Relaxed crystal structures

Ti4BN3 (Cmcm), relaxed in r2SCAN:
{"group": "Cmcm", "cell": {"a": 3.054, "b": 34.078, "c": 2.998}, "sites": [["Ti", "4c", 0, 0.0364, 0.25], ["Ti", "4c", 0, 0.1562, 0.25], ["Ti", "4c", 0, 0.2803, 0.25], ["Ti", "4c", 0, 0.4049, 0.25], ["B", "4c", 0, 0.4858, 0.25], ["N", "4c", 0, 0.0962, 0.25], ["N", "4c", 0, 0.2186, 0.25], ["N", "4c", 0, 0.343, 0.25]]}
